Relaxed point defects in Er6PtCl10 (P-1)

Each is one defect in a periodic cell, named by the atoms that it adds and removes. Nearby atoms may have rearranged, and its site needn't be the most stable one. Unless it was free, the lattice is the bulk crystal's, which may come from another functional.

Er in place of one Cl atom (Cl29Er19Pt3, charge -2, atomic moments summing to 1.4 μB), relaxed in r2SCAN+rVV10:
51
Lattice="-3.5676 4.9349 7.8386 -5.8383 3.3715 -7.9133 -11.2941 -8.2003 0.0598" pbc="T T T"
Cl -12.416 -0.389 -6.481
Er -15.109 -4.132 -6.402
Er -6.947 2.324 -5.885
Cl -12.597 -3.857 -5.061
Cl -4.757 2.59 -4.318
Cl -11.665 2.645 -4.199
Cl -8 1.04 -3.774
Cl -14.831 0.797 -3.553
Cl -11.144 -0.795 -3.103
Cl -18.078 -1.062 -2.686
Cl -15.092 -2.994 -2.295
Cl -10.532 5.334 -2.219
Cl -8.173 -3.009 -2.092
Er -6.019 1.182 -2.07
Er -12.567 1.239 -2.02
Cl -11.323 -4.739 -1.943
Er -12.65 -2.395 -1.411
Er -15.7 -0.62 -1.38
Cl -13.906 3.599 -1.403
Cl -7.044 3.694 -1.383
Er -9.432 -0.878 -0.868
Er -6.072 -2.301 -0.761
Er -8.396 6.045 -0.846
Cl -17.062 1.714 -0.662
Cl -3.548 1.777 -0.724
Cl -10.33 1.997 -0.692
Pt -11.302 -8.116 -0.019
Pt -13.505 -0.154 0.04
Pt -7.015 0.017 0.051
Er -12.414 -5.656 0.521
Cl -3.491 -1.656 0.668
Cl -17.24 -1.596 0.745
Er -14.64 2.217 0.829
Er -7.991 2.346 0.816
Cl -9.241 4.785 1.372
Er -11.28 -2.52 1.509
Er -4.935 0.621 1.533
Er -11.494 0.777 1.595
Cl -10.219 -5.017 2.06
Er -14.722 -1.281 2.101
Cl -12.565 3.181 2.075
Er -8.234 -1.009 2.18
Cl -5.815 3.03 2.17
Cl -13.704 -3.734 2.378
Cl -2.444 1.171 2.707
Cl -9.256 1.435 3.073
Cl -12.37 -0.93 3.634
Cl -16.212 -2.389 4.221
Cl -8.116 3.918 5.069
Er -13.831 -2.184 5.638
Er -5.67 4.332 6.297

Er in place of one Cl atom (Cl29Er19Pt3, charge -4), loosely relaxed in r2SCAN+rVV10:
51
Lattice="-3.5676 4.9349 7.8386 -5.8383 3.3715 -7.9133 -11.2941 -8.2003 0.0598" pbc="T T T"
Pt -17.092 -4.77 -7.747
Er -14.825 -4.54 -6.23
Cl -15.661 -1.856 -5.613
Er -6.656 2.133 -5.646
Cl -12.559 -3.562 -4.807
Cl -8.203 0.953 -3.675
Cl -11.428 -0.964 -2.805
Cl -7.982 -2.837 -2.276
Cl -15.084 -2.892 -2.186
Er -5.751 1.384 -2.2
Cl -10.467 5.33 -2.155
Er -12.822 1.282 -2.062
Er -8.955 -0.478 -1.564
Cl -7.119 3.66 -1.615
Cl -13.881 3.741 -1.381
Er -16.201 -0.51 -1.27
Cl -11.365 -4.535 -1.176
Er -5.832 -2.18 -0.852
Er -12.973 -2.235 -0.818
Cl -3.369 1.735 -0.705
Cl -10.399 1.777 -0.682
Er -8.21 5.994 -0.623
Pt -6.861 0.118 -0.091
Pt -13.869 0.082 -0.013
Cl -17.15 -2.07 0.58
Cl -3.493 -1.705 0.684
Cl -10.368 -1.601 0.676
Er -7.884 2.48 0.721
Er -14.98 2.324 0.782
Er -12.033 -5.861 1.183
Cl -13.735 -3.592 1.39
Cl -6.695 -3.473 1.391
Er -4.771 0.666 1.435
Cl -9.586 4.539 1.394
Er -11.866 0.64 1.561
Er -7.961 -1.07 1.986
Er -15.256 -1.07 2.064
Cl -12.803 3.024 2.206
Cl -5.698 3.022 2.24
Er -7.161 5.396 2.678
Cl -9.306 1.185 2.77
Cl -2.421 1.089 2.898
Cl -5.797 -0.731 3.612
Cl -12.889 -0.705 3.663
Cl -9.055 -2.328 4.189
Cl -15.949 -2.543 4.348
Cl -12.489 -4.288 4.88
Cl -7.951 3.833 4.934
Er -13.636 -2.096 5.981
Er -5.531 4.296 6.472
Cl -11.283 -1.191 6.938

Er in place of one Cl atom (Cl29Er19Pt3, charge +3, atomic moments summing to 0.8 μB), relaxed in r2SCAN+rVV10:
51
Lattice="-3.5676 4.9349 7.8386 -5.8383 3.3715 -7.9133 -11.2941 -8.2003 0.0598" pbc="T T T"
Pt -17.092 -4.762 -7.806
Cl -12.533 -0.339 -6.601
Er -15.119 -4.114 -6.178
Er -6.933 2.107 -5.867
Cl -8.352 4.288 -5.008
Cl -12.393 -3.822 -4.937
Cl -4.75 2.419 -4.271
Cl -8.04 0.933 -3.643
Cl -11.202 -0.533 -3.463
Cl -14.84 0.971 -3.535
Cl -15.178 -2.753 -2.851
Cl -18.152 -0.886 -2.739
Cl -10.449 5.407 -2.256
Cl -8.245 -2.927 -2.191
Er -12.771 -2.166 -2.199
Er -12.568 1.385 -2.068
Er -5.941 1.248 -2.037
Er -15.737 -0.551 -1.473
Er -9.143 -0.526 -1.497
Cl -13.903 3.615 -1.347
Cl -6.894 3.717 -1.251
Cl -11.627 -4.253 -1.048
Er -6.017 -2.334 -0.898
Er -8.339 6.062 -0.873
Cl -10.274 2.023 -0.753
Cl -3.537 1.729 -0.616
Cl -17.057 1.731 -0.544
Pt -13.368 -0.351 -0.118
Pt -7.017 0.006 0.004
Cl -3.487 -1.705 0.584
Cl -17.151 -1.554 0.732
Er -14.602 2.186 0.797
Er -7.872 2.408 0.933
Er -12.544 -6.009 0.962
Er -11.575 -2.496 1.099
Cl -9.289 4.705 1.296
Er -4.903 0.529 1.546
Er -11.368 0.738 1.45
Cl -10.314 -4.807 1.981
Er -14.743 -1.302 2.004
Cl -13.762 -3.784 2.051
Er -8.095 -1.199 2.05
Cl -12.561 2.983 2.137
Cl -5.719 2.946 2.256
Cl -9.181 1.208 3.006
Cl -12.416 -1.012 3.526
Cl -5.925 -0.606 3.708
Cl -15.918 -2.112 4.391
Cl -8.087 3.962 5.066
Er -13.674 -2.028 5.907
Er -5.585 4.366 6.271

Er in place of one Cl atom (Cl29Er19Pt3, charge +1, atomic moments summing to 0.8 μB), relaxed in r2SCAN+rVV10:
51
Lattice="-3.5676 4.9349 7.8386 -5.8383 3.3715 -7.9133 -11.2941 -8.2003 0.0598" pbc="T T T"
Pt -17.094 -4.791 -7.801
Cl -12.546 -0.353 -6.561
Er -15.12 -4.124 -6.195
Er -6.914 2.09 -5.847
Cl -8.339 4.287 -4.998
Cl -12.425 -3.843 -4.929
Cl -4.699 2.43 -4.267
Cl -8.006 0.929 -3.664
Cl -11.144 -0.422 -3.428
Cl -15.09 -2.759 -2.778
Cl -18.173 -0.864 -2.752
Cl -8.249 -2.943 -2.175
Cl -10.41 5.38 -2.248
Er -12.628 -2.088 -2.124
Er -5.935 1.203 -2.057
Er -12.568 1.435 -2.039
Er -15.723 -0.541 -1.507
Er -9.251 -0.601 -1.293
Cl -13.923 3.658 -1.336
Cl -6.927 3.706 -1.331
Cl -11.744 -4.497 -1.178
Er -6.049 -2.313 -0.866
Er -8.303 6.062 -0.851
Cl -3.493 1.711 -0.654
Cl -10.283 2.041 -0.676
Cl -17.095 1.742 -0.551
Pt -13.438 -0.237 -0.111
Pt -7.003 0 0.006
Cl -3.465 -1.716 0.624
Cl -17.156 -1.569 0.702
Er -14.643 2.194 0.803
Er -11.456 -2.529 0.878
Er -7.868 2.366 0.877
Er -12.545 -6.038 0.952
Cl -9.211 4.715 1.336
Er -4.902 0.548 1.508
Er -11.46 0.699 1.543
Cl -10.284 -4.854 1.967
Cl -13.681 -3.753 1.973
Er -14.715 -1.303 1.98
Er -8.16 -1.161 2.054
Cl -12.59 3.038 2.114
Cl -5.706 2.977 2.216
Cl -9.219 1.264 2.993
Cl -12.505 -0.933 3.582
Cl -5.956 -0.544 3.709
Cl -15.928 -2.227 4.344
Cl -9.023 -2.357 4.388
Cl -8.05 3.921 5.054
Er -13.73 -1.997 5.92
Er -5.583 4.326 6.298

Er in place of one Cl atom (Cl29Er19Pt3, charge -1, atomic moments summing to 0.7 μB), loosely relaxed in r2SCAN+rVV10:
51
Lattice="-3.5676 4.9349 7.8386 -5.8383 3.3715 -7.9133 -11.2941 -8.2003 0.0598" pbc="T T T"
Cl -12.445 -0.392 -6.488
Er -15.108 -4.16 -6.367
Er -6.955 2.267 -5.875
Cl -12.579 -3.867 -5.047
Cl -4.768 2.581 -4.301
Cl -11.67 2.647 -4.202
Cl -8.03 1.04 -3.741
Cl -14.841 0.829 -3.541
Cl -11.176 -0.754 -3.137
Cl -18.094 -1.041 -2.715
Cl -15.04 -2.981 -2.304
Cl -10.493 5.326 -2.244
Cl -8.214 -2.974 -2.12
Er -6.03 1.178 -2.067
Er -12.562 1.293 -2.015
Cl -11.455 -4.758 -1.862
Er -12.612 -2.31 -1.472
Er -15.691 -0.614 -1.399
Cl -13.932 3.613 -1.401
Cl -7.001 3.694 -1.35
Er -9.424 -0.812 -0.909
Er -6.101 -2.311 -0.773
Er -8.38 6.018 -0.841
Cl -3.538 1.751 -0.723
Cl -10.325 2.042 -0.677
Cl -17.077 1.704 -0.647
Pt -11.299 -8.144 0
Pt -13.486 -0.148 0.034
Pt -7.032 0.016 0.052
Er -12.431 -5.781 0.593
Cl -3.495 -1.666 0.651
Cl -17.216 -1.602 0.733
Er -14.655 2.229 0.827
Er -7.965 2.357 0.849
Cl -9.231 4.775 1.387
Er -11.275 -2.488 1.494
Er -4.932 0.601 1.523
Er -11.491 0.818 1.603
Cl -10.232 -5.003 2.025
Er -14.731 -1.272 2.078
Cl -12.59 3.197 2.078
Cl -13.695 -3.74 2.216
Er -8.226 -1.016 2.177
Cl -5.787 3.012 2.187
Cl -2.442 1.138 2.723
Cl -9.249 1.425 3.085
Cl -12.406 -0.936 3.632
Cl -16.115 -2.444 4.224
Cl -8.124 3.921 5.081
Er -13.791 -2.169 5.71
Er -5.66 4.297 6.287

Er in place of one Cl atom (Cl29Er19Pt3, charge -3, atomic moments summing to 2.1 μB), loosely relaxed in r2SCAN+rVV10:
51
Lattice="-3.5676 4.9349 7.8386 -5.8383 3.3715 -7.9133 -11.2941 -8.2003 0.0598" pbc="T T T"
Pt -16.886 -4.781 -7.658
Er -14.877 -4.309 -5.792
Er -6.68 2.182 -5.628
Cl -12.449 -3.59 -4.576
Cl -8.126 0.885 -3.711
Cl -11.411 -0.88 -2.821
Cl -15.083 -2.793 -2.35
Cl -7.94 -2.801 -2.343
Er -5.747 1.436 -2.174
Cl -10.419 5.359 -2.084
Er -12.86 1.326 -2.05
Cl -7.341 3.592 -1.684
Er -8.954 -0.49 -1.583
Cl -13.899 3.757 -1.341
Cl -11.345 -4.571 -1.222
Er -16.279 -0.443 -1.116
Er -12.981 -2.224 -0.923
Er -5.828 -2.176 -0.878
Cl -10.409 1.783 -0.671
Cl -3.292 1.726 -0.634
Er -8.173 5.974 -0.617
Pt -6.853 0.128 -0.11
Pt -13.889 0.057 -0.022
Cl -16.823 -2.671 0.394
Cl -10.37 -1.589 0.62
Cl -3.458 -1.665 0.703
Er -7.968 2.41 0.705
Er -15.147 2.233 0.818
Er -12.071 -5.865 1.113
Cl -13.62 -3.582 1.344
Cl -6.724 -3.483 1.318
Cl -9.621 4.521 1.426
Er -4.799 0.663 1.455
Er -11.907 0.676 1.558
Er -7.974 -1.108 1.952
Er -15.276 -1.026 2.013
Cl -9.909 -5.046 2.239
Cl -12.89 3.015 2.19
Cl -5.907 2.896 2.432
Er -7.162 5.42 2.599
Cl -9.314 1.149 2.767
Cl -2.456 1.121 2.856
Cl -12.947 -0.726 3.621
Cl -5.801 -0.735 3.595
Cl -9.01 -2.302 4.142
Cl -15.951 -2.593 4.338
Cl -12.505 -4.33 4.995
Cl -7.862 3.977 4.982
Er -13.634 -2.027 5.975
Cl -11.222 -1.174 6.639
Er -5.424 4.323 6.58

Pt in place of one Er atom (Cl30Er17Pt4, charge +1), loosely relaxed in r2SCAN+rVV10:
51
Lattice="-3.5676 4.9349 7.8386 -5.8383 3.3715 -7.9133 -11.2941 -8.2003 0.0598" pbc="T T T"
Er -14.988 -4.309 -6.174
Er -6.831 1.56 -6.013
Cl -16.088 -2.034 -5.613
Cl -8.044 4.069 -5.307
Cl -12.597 -3.866 -4.975
Cl -11.612 2.33 -4.365
Cl -4.798 2.398 -4.337
Cl -14.825 0.865 -3.687
Cl -7.989 1.04 -3.543
Cl -11.352 -0.915 -2.814
Cl -14.772 -2.938 -2.251
Cl -7.898 -2.758 -2.185
Er -12.748 1.347 -2.043
Er -5.764 1.469 -1.899
Er -15.853 -0.639 -1.592
Er -8.922 -0.439 -1.569
Cl -6.942 3.788 -1.554
Cl -11.367 -4.662 -1.298
Er -12.679 -2.199 -0.82
Er -5.809 -2.109 -0.7
Cl -17.313 1.818 -0.557
Cl -10.401 1.883 -0.644
Cl -3.434 1.819 -0.461
Pt -9.464 5.613 -0.491
Pt -20.516 -0.032 -0.07
Pt -13.784 0.084 -0.008
Pt -6.898 0.266 0.097
Cl -3.389 -1.742 0.545
Cl -10.288 -1.593 0.597
Cl -17.212 -1.519 0.647
Er -8.033 2.785 0.617
Er -12.299 -6.079 0.798
Er -14.881 2.387 0.786
Cl -6.88 -3.551 1.323
Cl -13.46 -3.562 1.402
Er -11.747 0.798 1.591
Er -4.915 1.09 1.848
Cl -5.854 3.539 1.835
Er -14.865 -1.238 1.962
Er -7.947 -1.093 2.037
Cl -12.857 3.085 2.263
Cl -9.556 4.109 2.385
Cl -9.34 0.969 2.859
Cl -12.842 -0.579 3.687
Cl -15.777 -2.572 4.256
Cl -4.813 1.848 4.45
Cl -12.331 -4.036 4.943
Cl -7.946 4.078 5.219
Er -13.702 -2.045 5.816
Er -5.4 3.701 6.074
Cl -8.151 0.357 6.492

Pt in place of one Er atom (Cl30Er17Pt4, charge +3), loosely relaxed in r2SCAN+rVV10:
51
Lattice="-3.5676 4.9349 7.8386 -5.8383 3.3715 -7.9133 -11.2941 -8.2003 0.0598" pbc="T T T"
Pt -5.882 3.376 -7.615
Er -14.995 -4.113 -5.913
Cl -16.127 -1.842 -5.476
Er -6.739 2.002 -5.158
Cl -12.482 -3.867 -4.867
Cl -8.256 4.294 -4.906
Cl -9.097 0.942 -4.457
Cl -4.413 2.432 -4.089
Cl -11.452 -0.966 -2.933
Cl -14.85 -2.845 -2.309
Cl -7.966 -2.676 -2.335
Er -8.914 -0.222 -2.153
Cl -10.391 5.482 -2.192
Er -12.742 1.27 -2.091
Pt -6.921 1.49 -2.109
Er -15.882 -0.569 -1.551
Cl -14.007 3.56 -1.368
Cl -6.888 4.216 -1.376
Cl -11.383 -4.621 -1.091
Er -5.705 -2.36 -1.104
Er -12.765 -2.233 -0.874
Cl -10.32 1.8 -0.799
Er -8.416 6.206 -0.639
Cl -3.362 1.626 -0.465
Cl -17.243 1.821 -0.494
Pt -6.702 -0.079 -0.123
Pt -13.791 0.019 -0.013
Er -7.849 2.492 0.335
Cl -3.565 -1.767 0.413
Cl -10.154 -1.539 0.356
Cl -17.308 -1.466 0.788
Er -14.77 2.275 0.907
Er -12.385 -6.027 1.047
Cl -6.706 -3.558 1.218
Cl -13.633 -3.612 1.37
Cl -9.229 4.654 1.406
Er -11.674 0.546 1.52
Er -4.725 0.436 1.569
Er -7.962 -1.3 1.914
Cl -5.777 2.79 1.905
Er -14.82 -1.266 2.058
Cl -12.59 2.864 2.198
Cl -9.106 1.098 2.439
Cl -6.102 -0.534 3.645
Cl -12.663 -0.815 3.705
Cl -9.057 -2.453 4.195
Cl -15.857 -2.379 4.381
Cl -7.86 3.59 4.851
Cl -12.587 -4.156 5.228
Er -13.746 -1.914 6.018
Er -5.726 4.352 6.273

Pt in place of one Er atom (Cl30Er17Pt4, charge -1, atomic moments summing to 1.6 μB), relaxed in r2SCAN+rVV10:
51
Lattice="-3.5676 4.9349 7.8386 -5.8383 3.3715 -7.9133 -11.2941 -8.2003 0.0598" pbc="T T T"
Pt -5.859 3.308 -7.608
Er -15.065 -4.195 -6.079
Er -6.661 2.067 -5.28
Cl -12.56 -3.742 -4.92
Cl -9.137 1.416 -4.316
Cl -4.367 2.509 -4.076
Cl -11.375 -0.915 -2.849
Cl -18.32 -0.91 -2.679
Pt -6.229 0.292 -2.735
Cl -8.231 -2.838 -2.253
Er -8.698 -0.21 -2.268
Cl -14.855 -2.821 -2.192
Er -12.692 1.364 -2.025
Cl -10.43 5.247 -2.023
Er -5.826 -2.12 -1.451
Er -15.821 -0.479 -1.527
Cl -7.102 3.749 -1.306
Cl -11.461 -4.618 -1.173
Er -12.728 -2.167 -0.789
Cl -10.241 1.755 -0.703
Er -8.356 6.019 -0.655
Cl -3.342 1.644 -0.495
Cl -17.252 1.804 -0.549
Pt -6.83 0.121 -0.131
Pt -13.779 0.131 0.024
Cl -3.737 -1.823 0.352
Cl -17.194 -1.59 0.738
Cl -10.431 -1.674 0.756
Er -14.805 2.421 0.849
Er -7.783 2.406 0.782
Er -12.406 -5.996 1.085
Cl -6.828 -3.471 1.066
Cl -13.645 -3.498 1.413
Er -4.727 0.457 1.492
Cl -9.193 4.592 1.529
Er -11.732 0.678 1.567
Er -8.03 -1.218 1.778
Cl -5.55 2.907 2.012
Er -14.846 -1.125 2.085
Cl -12.641 3.077 2.225
Cl -10.19 -5.171 2.334
Cl -9.244 1.068 2.723
Cl -2.475 1.161 3.04
Cl -6.203 -0.491 3.572
Cl -12.722 -0.778 3.74
Cl -8.981 -2.456 4.224
Cl -15.862 -2.476 4.366
Cl -7.446 3.355 4.712
Er -13.844 -2.064 6.093
Cl -8.241 0.292 6.448
Er -5.601 4.268 6.469

Pt in place of one Er atom (Cl30Er17Pt4, charge -3), loosely relaxed in r2SCAN+rVV10:
51
Lattice="-3.5676 4.9349 7.8386 -5.8383 3.3715 -7.9133 -11.2941 -8.2003 0.0598" pbc="T T T"
Cl -15.674 -2.076 -5.878
Er -6.845 1.965 -5.91
Cl -12.692 -3.83 -4.91
Cl -11.6 2.415 -4.316
Cl -4.955 2.687 -4.161
Cl -8.143 1.132 -3.532
Cl -11.411 -0.935 -2.826
Cl -14.926 -2.897 -2.382
Cl -8.027 -2.763 -2.274
Cl -10.948 5.025 -2.185
Er -12.786 1.337 -1.989
Er -5.849 1.454 -1.957
Er -16.047 -0.58 -1.768
Er -8.987 -0.435 -1.51
Cl -11.469 -4.579 -1.339
Cl -6.901 3.771 -1.138
Pt -18.485 -1.273 -0.962
Er -12.9 -2.244 -0.884
Er -5.89 -2.147 -0.851
Cl -3.325 1.602 -0.652
Cl -10.445 1.792 -0.575
Pt -9.404 8.183 -0.106
Pt -13.976 0.025 -0.038
Pt -6.923 0.13 0.027
Cl -3.507 -1.74 0.67
Cl -10.447 -1.622 0.656
Er -12.069 -6.018 0.842
Er -15.064 2.282 0.784
Er -7.909 2.459 0.92
Cl -13.829 -3.674 1.19
Er -18.369 0.34 1.229
Cl -6.785 -3.523 1.354
Er -11.939 0.65 1.53
Er -4.815 0.61 1.551
Cl -9.59 4.423 1.808
Cl -17.515 -2.096 1.903
Er -15.037 -1.292 2.022
Er -7.995 -1.147 2.01
Cl -12.929 3.019 2.179
Cl -5.821 2.832 2.453
Cl -9.432 1.032 2.844
Cl -2.313 0.977 2.752
Cl -13.055 -0.436 3.721
Cl -11.872 -3.581 3.944
Cl -15.541 -2.945 4.201
Cl -8.914 -2.383 4.2
Cl -8.061 4.058 5.044
Er -13.482 -2.384 5.723
Er -5.49 4.046 6.228
Cl -8.254 0.318 6.516
Cl -11.419 -1.187 7.068

Pt in place of one Er atom (Cl30Er17Pt4, charge -2, atomic moments summing to 0.8 μB), loosely relaxed in r2SCAN+rVV10:
51
Lattice="-3.5676 4.9349 7.8386 -5.8383 3.3715 -7.9133 -11.2941 -8.2003 0.0598" pbc="T T T"
Cl -15.737 -2.167 -5.873
Er -6.874 1.983 -5.885
Cl -12.687 -3.85 -4.917
Cl -11.625 2.465 -4.29
Cl -4.96 2.695 -4.186
Cl -8.13 1.158 -3.54
Cl -11.409 -0.928 -2.834
Cl -14.926 -2.905 -2.374
Cl -8.02 -2.752 -2.285
Cl -10.854 5.117 -2.102
Er -12.802 1.33 -1.996
Er -5.858 1.496 -1.941
Er -16.026 -0.585 -1.751
Er -8.983 -0.423 -1.519
Cl -11.437 -4.642 -1.33
Cl -6.926 3.813 -1.131
Er -12.875 -2.261 -0.907
Er -5.9 -2.137 -0.862
Pt -18.483 -1.276 -0.935
Cl -3.328 1.63 -0.652
Cl -10.458 1.796 -0.589
Pt -9.413 8.177 -0.113
Pt -13.969 0.001 -0.035
Pt -6.923 0.142 0.021
Cl -3.475 -1.696 0.642
Cl -10.442 -1.63 0.639
Er -12.138 -6.034 0.83
Er -15.042 2.277 0.79
Er -7.935 2.463 0.913
Cl -13.804 -3.7 1.172
Cl -6.776 -3.518 1.338
Er -18.366 0.279 1.286
Er -11.927 0.639 1.52
Er -4.839 0.627 1.565
Cl -9.61 4.471 1.734
Cl -17.487 -2.113 1.933
Er -15.001 -1.313 2.033
Er -8.001 -1.142 2.001
Cl -12.914 3.005 2.173
Cl -5.88 2.816 2.498
Cl -9.443 1.036 2.836
Cl -2.321 0.993 2.762
Cl -13.038 -0.449 3.724
Cl -11.886 -3.607 3.966
Cl -15.477 -3.022 4.169
Cl -8.92 -2.41 4.184
Cl -8.065 4.101 5.029
Er -13.459 -2.396 5.705
Er -5.529 4.125 6.176
Cl -8.24 0.32 6.526
Cl -11.445 -1.222 7.113

Pt in place of one Er atom (Cl30Er17Pt4, charge -4, atomic moments summing to 0.7 μB), loosely relaxed in r2SCAN+rVV10:
51
Lattice="-3.5676 4.9349 7.8386 -5.8383 3.3715 -7.9133 -11.2941 -8.2003 0.0598" pbc="T T T"
Cl -15.657 -2.07 -5.894
Er -6.881 1.975 -5.926
Cl -12.679 -3.839 -4.928
Cl -11.577 2.426 -4.339
Cl -5.032 2.767 -4.148
Cl -8.17 1.133 -3.518
Cl -11.393 -0.907 -2.829
Cl -14.827 -2.922 -2.388
Cl -8.018 -2.751 -2.286
Cl -10.987 5.012 -2.176
Er -12.752 1.366 -1.969
Er -5.871 1.47 -1.96
Er -16.009 -0.618 -1.83
Er -8.995 -0.439 -1.502
Cl -11.429 -4.535 -1.306
Cl -6.975 3.763 -1.145
Er -12.843 -2.239 -0.862
Er -5.869 -2.134 -0.864
Pt -18.381 -1.271 -0.874
Cl -3.369 1.644 -0.686
Cl -10.421 1.797 -0.54
Pt -13.952 0.016 -0.058
Pt -9.438 8.189 -0.096
Pt -6.931 0.125 0.017
Cl -3.536 -1.727 0.654
Cl -10.429 -1.614 0.689
Er -15.08 2.251 0.75
Er -12.084 -5.994 0.847
Er -7.929 2.45 0.91
Cl -13.874 -3.677 1.153
Cl -6.757 -3.513 1.343
Er -18.409 0.317 1.261
Er -4.814 0.624 1.518
Er -11.967 0.652 1.559
Cl -9.609 4.412 1.808
Cl -17.574 -2.087 2.044
Er -15.075 -1.301 1.983
Er -7.979 -1.152 2.009
Cl -12.954 3.028 2.181
Cl -5.849 2.812 2.456
Cl -2.365 1.021 2.764
Cl -9.425 1.015 2.856
Cl -13.082 -0.482 3.711
Cl -11.834 -3.615 3.9
Cl -15.446 -3.022 4.174
Cl -8.852 -2.392 4.198
Cl -8.083 4.083 5.027
Er -13.425 -2.499 5.771
Er -5.481 4.069 6.206
Cl -8.277 0.321 6.505
Cl -11.415 -1.162 7.057

Pt in place of one Cl atom (Cl29Er18Pt4, charge +1), loosely relaxed in r2SCAN+rVV10:
51
Lattice="-3.5676 4.9349 7.8386 -5.8383 3.3715 -7.9133 -11.2941 -8.2003 0.0598" pbc="T T T"
Pt -5.854 3.367 -7.863
Cl -12.518 -0.241 -6.506
Er -15.101 -4.237 -6.245
Er -6.968 2.124 -5.838
Cl -12.617 -3.921 -4.959
Cl -11.651 2.574 -4.271
Cl -4.828 2.458 -4.209
Cl -8.04 0.893 -3.606
Cl -11.476 -0.867 -3.051
Cl -18.275 -0.938 -2.849
Cl -14.952 -2.876 -2.322
Cl -10.528 5.338 -2.258
Cl -8.064 -2.977 -2.247
Er -12.65 1.374 -2.057
Er -5.929 1.203 -1.993
Er -15.835 -0.549 -1.561
Er -9.176 -0.689 -1.433
Cl -11.471 -4.613 -1.346
Cl -6.963 3.643 -1.257
Cl -13.888 3.669 -1.296
Er -12.741 -2.175 -0.956
Er -5.964 -2.361 -0.856
Er -8.385 6.026 -0.898
Cl -10.321 1.885 -0.676
Cl -3.529 1.68 -0.63
Cl -17.158 1.764 -0.589
Pt -6.963 0.006 0.017
Pt -13.755 0.064 -0.003
Pt -10.446 -1.761 0.664
Cl -3.505 -1.715 0.676
Cl -17.252 -1.636 0.665
Er -12.319 -5.896 0.936
Er -7.974 2.365 0.91
Er -14.715 2.304 0.968
Cl -13.858 -3.606 1.193
Cl -9.308 4.69 1.328
Er -11.597 0.549 1.536
Er -4.857 0.596 1.594
Er -8.097 -1.214 1.993
Er -14.851 -1.251 2.054
Cl -12.573 2.994 2.244
Cl -10.163 -5.193 2.255
Cl -5.806 2.958 2.263
Cl -2.444 1.059 2.883
Cl -9.231 1.147 2.96
Cl -12.715 -0.864 3.656
Cl -15.942 -2.426 4.289
Cl -9.037 -2.343 4.344
Cl -8.112 3.911 5.054
Er -13.767 -2.026 5.932
Er -5.631 4.327 6.33

Pt in place of one Cl atom (Cl29Er18Pt4, charge -1), loosely relaxed in r2SCAN+rVV10:
51
Lattice="-3.5676 4.9349 7.8386 -5.8383 3.3715 -7.9133 -11.2941 -8.2003 0.0598" pbc="T T T"
Cl -12.569 -0.273 -6.528
Er -15.082 -4.183 -6.281
Er -6.937 2.182 -5.863
Cl -12.606 -3.862 -4.991
Cl -4.733 2.49 -4.262
Cl -11.656 2.606 -4.249
Cl -8.038 0.95 -3.681
Cl -11.44 -0.869 -3.05
Cl -18.256 -0.932 -2.853
Cl -8.021 -2.954 -2.28
Cl -14.924 -2.834 -2.321
Cl -10.505 5.362 -2.267
Er -5.927 1.238 -2.062
Er -12.678 1.351 -2.045
Cl -11.57 -4.646 -1.479
Er -15.81 -0.496 -1.531
Er -9.129 -0.691 -1.393
Cl -7.005 3.688 -1.361
Cl -13.826 3.745 -1.293
Er -5.952 -2.28 -0.852
Er -12.687 -2.169 -0.9
Er -8.37 6.053 -0.891
Cl -3.488 1.707 -0.689
Cl -10.317 1.887 -0.721
Cl -17.197 1.82 -0.633
Pt -6.953 0.023 -0.013
Pt -13.753 0.074 -0.012
Pt -11.29 -8.169 0.077
Pt -10.381 -1.919 0.662
Cl -3.485 -1.672 0.659
Cl -17.248 -1.604 0.659
Er -7.982 2.315 0.834
Er -12.32 -5.861 0.864
Er -14.636 2.357 0.943
Cl -13.873 -3.62 1.231
Cl -9.27 4.718 1.316
Er -11.558 0.431 1.451
Er -4.906 0.614 1.519
Er -14.824 -1.192 2.015
Er -8.098 -1.223 1.996
Cl -10.181 -5.159 2.232
Cl -12.47 2.955 2.209
Cl -5.836 2.989 2.204
Cl -2.457 1.097 2.819
Cl -9.253 1.157 2.943
Cl -12.694 -0.839 3.654
Cl -15.916 -2.462 4.228
Cl -9.076 -2.323 4.347
Cl -8.072 3.93 5.007
Er -13.745 -2.015 5.892
Er -5.614 4.362 6.296

Pt in place of one Cl atom (Cl29Er18Pt4, charge -3), loosely relaxed in r2SCAN+rVV10:
51
Lattice="-3.5676 4.9349 7.8386 -5.8383 3.3715 -7.9133 -11.2941 -8.2003 0.0598" pbc="T T T"
Cl -12.459 -0.3 -6.511
Er -14.973 -4.176 -6.273
Er -6.938 2.476 -5.816
Cl -15.674 -1.876 -5.31
Cl -12.514 -3.937 -5.02
Cl -4.69 2.518 -4.255
Cl -8.032 1.031 -3.79
Cl -11.388 -0.931 -3.056
Cl -18.286 -0.868 -2.843
Cl -7.96 -3.134 -2.173
Cl -15.067 -2.949 -2.189
Er -5.981 1.213 -2.106
Er -12.651 1.292 -2.068
Cl -11.82 -4.73 -1.807
Er -15.789 -0.528 -1.56
Cl -7.149 3.712 -1.4
Er -9.198 -0.91 -1.263
Cl -13.715 3.738 -1.243
Er -12.706 -2.311 -0.938
Er -5.896 -2.273 -0.836
Cl -3.635 1.724 -0.791
Cl -10.343 1.853 -0.772
Er -8.417 6.186 -0.825
Cl -17.089 1.822 -0.619
Pt -13.729 0.004 -0.052
Pt -6.971 -0.008 -0.048
Pt -11.239 -7.954 0.123
Cl -17.265 -1.608 0.642
Pt -10.588 -2.216 0.707
Cl -3.449 -1.568 0.689
Er -8.074 2.256 0.758
Er -14.567 2.291 0.92
Er -11.877 -5.292 0.955
Cl -14.166 -3.799 1.116
Cl -9.295 4.807 1.301
Er -11.506 0.279 1.428
Er -4.956 0.673 1.493
Er -8.218 -1.318 1.902
Er -14.764 -1.318 1.956
Cl -6.004 2.978 2.223
Cl -12.452 2.826 2.279
Cl -2.487 1.303 2.781
Cl -9.284 1.136 2.922
Cl -12.686 -0.847 3.641
Cl -5.848 -0.715 3.649
Cl -15.827 -2.596 4.165
Cl -9.099 -2.252 4.367
Cl -8.022 3.915 5.021
Cl -4.712 2.168 5.708
Er -13.723 -1.888 5.908
Er -5.598 4.584 6.378
